Relaxed surfaces of Zr3NbC4 (R-3m)

Miller indices refer to the conventional cell with roughly a = 3.3 Å, c = 32.0 Å. A slab's termination, or an adsorbate's site, needn't be the most stable one. Unless it was free, the lattice is the bulk crystal's, which may come from another functional.

A (0 1 -1 11) slab (48 C, 12 Nb and 36 Zr atoms), relaxed in PBEsol:
96
Lattice="6.5174 0 0 1.6293 14.8529 0 0 0 27.1471" pbc="T T F"
Nb 6.514 11.781 7.585
C 1.449 13.069 7.735
C 5.065 13.07 7.729
Zr 3.255 14.665 8.005
Zr 6.516 14.778 8.068
C 3.23 1.461 8.214
C 6.544 1.461 8.203
Zr 1.628 3.09 8.557
Zr 4.888 3.113 8.566
C 3.26 4.724 8.746
C 6.515 4.724 8.761
Zr 1.626 6.316 9.143
Zr 4.889 6.318 9.146
C 6.517 7.94 9.345
C 3.258 7.952 9.367
C 6.517 11.036 9.588
Nb 1.672 9.409 9.743
Nb 4.84 9.411 9.743
C 3.259 10.904 9.818
Zr 1.652 12.649 9.984
Zr 4.865 12.652 9.99
C 3.257 14.286 10.17
C 6.516 14.338 10.247
Zr 3.255 1.098 10.523
Zr 6.52 1.096 10.531
C 1.629 2.739 10.748
C 4.887 2.741 10.75
Zr 3.258 4.343 11.084
Zr 6.517 4.344 11.083
C 1.628 5.988 11.329
C 4.888 5.987 11.331
Nb 3.257 7.473 11.645
Nb 6.517 7.489 11.63
C 1.626 9.08 11.763
C 4.889 9.08 11.762
Zr 3.257 10.746 12.106
Zr 6.517 10.747 12.083
C 1.626 12.336 12.28
C 4.892 12.337 12.285
Zr 3.254 13.971 12.544
Zr 6.522 13.967 12.525
C 6.52 0.743 12.795
C 3.255 0.754 12.785
Zr 1.629 2.373 13.063
Zr 4.888 2.376 13.064
C 3.259 4.004 13.345
C 6.517 4.011 13.354
Nb 1.626 5.566 13.574
Nb 4.891 5.569 13.573
C 3.258 7.131 13.802
C 6.518 7.124 13.793
Zr 1.629 8.759 14.083
Zr 4.888 8.761 14.084
C 3.263 10.38 14.362
C 6.515 10.391 14.352
Zr 1.625 12.021 14.622
Zr 4.893 12.016 14.603
C 3.255 13.651 14.863
C 6.521 13.652 14.868
Zr 3.26 0.388 15.042
Zr 6.518 0.388 15.064
C 1.628 2.054 15.385
C 4.892 2.054 15.384
Nb 6.518 3.646 15.517
Nb 3.26 3.661 15.502
C 1.629 5.148 15.816
C 4.89 5.147 15.818
Zr 3.259 6.792 16.063
Zr 6.518 6.79 16.065
C 1.63 8.394 16.397
C 4.888 8.396 16.399
Zr 3.263 10.036 16.624
Zr 6.515 10.038 16.616
C 1.631 11.65 16.9
C 4.889 11.701 16.977
Zr 3.281 13.336 17.157
Zr 6.495 13.338 17.163
C 3.259 0.23 17.329
Nb 1.677 1.724 17.404
Nb 4.845 1.726 17.404
C 6.518 0.099 17.56
C 3.259 3.183 17.78
C 6.518 3.195 17.802
Zr 1.628 4.817 18.001
Zr 4.891 4.819 18.004
C 3.258 6.411 18.401
C 6.52 6.411 18.386
Zr 1.63 8.022 18.581
Zr 4.89 8.045 18.591
C 3.287 9.674 18.933
C 6.49 9.674 18.945
Zr 1.63 11.21 19.079
Zr 4.891 11.323 19.143
C 3.081 12.918 19.418
C 6.697 12.919 19.412
Nb 1.632 14.207 19.562
